Relaxed structures: Fm-3m TaC(100) on P2/c ScTaO4(010)

5 cells of TaC(100) on 2 of ScTaO4(010), with [031] along [101]; the film is strained by +2.8% and −3.8% in the plane and +0.3% along its normal. The learned potential PET-MAD placed the film on the substrate, for up to three pairs of terminations. DFT then relaxed up to 6 Å on each side of the interface, with the rest of the substrate held and the rest of the film rigid, and the same atoms of each slab alone.

The strained slab of Fm-3m TaC(100) alone (30 C and 30 Ta atoms), relaxed in r2SCAN+rVV10:
60
Lattice="-4.6735 5.1068 0 -4.9332 -5.1068 0 0 0 25.6" pbc="T T F"
C -5.357 -2.811 7.177
C -1.462 -0.768 7.177
C -4.318 0.253 7.177
C -7.174 1.275 7.177
C -3.28 3.318 7.177
Ta -3.409 -1.789 7.36
Ta -6.266 -0.768 7.36
Ta -9.122 0.253 7.36
Ta -2.371 1.275 7.36
Ta -5.227 2.296 7.36
C -3.41 -1.789 9.427
C -6.266 -0.768 9.427
C -9.122 0.253 9.427
C -2.371 1.275 9.427
C -5.227 2.296 9.427
Ta -5.357 -2.811 9.498
Ta -1.462 -0.768 9.498
Ta -4.318 0.253 9.498
Ta -7.174 1.275 9.498
Ta -3.28 3.317 9.498
C -5.357 -2.811 11.708
Ta -3.409 -1.79 11.652
Ta -6.266 -0.769 11.652
C -1.462 -0.768 11.708
Ta -9.122 0.253 11.652
C -4.318 0.253 11.708
C -7.174 1.274 11.708
Ta -2.371 1.274 11.652
Ta -5.227 2.296 11.652
C -3.28 3.317 11.708
Ta -5.357 -2.811 13.91
C -3.409 -1.789 13.91
C -6.266 -0.768 13.91
Ta -1.462 -0.768 13.91
C -9.122 0.253 13.91
Ta -4.318 0.253 13.91
Ta -7.174 1.275 13.91
C -2.371 1.275 13.91
C -5.227 2.296 13.91
Ta -3.28 3.317 13.91
Ta -3.409 -1.79 16.085
Ta -6.265 -0.769 16.085
Ta -9.121 0.253 16.085
Ta -2.371 1.274 16.085
Ta -5.227 2.295 16.085
C -5.356 -2.812 16.161
C -1.462 -0.769 16.161
C -4.318 0.252 16.161
C -7.174 1.273 16.161
C -3.279 3.316 16.161
Ta -5.355 -2.81 18.223
Ta -1.46 -0.767 18.223
Ta -4.316 0.254 18.223
Ta -7.172 1.276 18.223
Ta -3.277 3.318 18.223
C -3.407 -1.79 18.447
C -6.263 -0.769 18.447
C -9.119 0.253 18.447
C -2.369 1.274 18.447
C -5.225 2.295 18.447
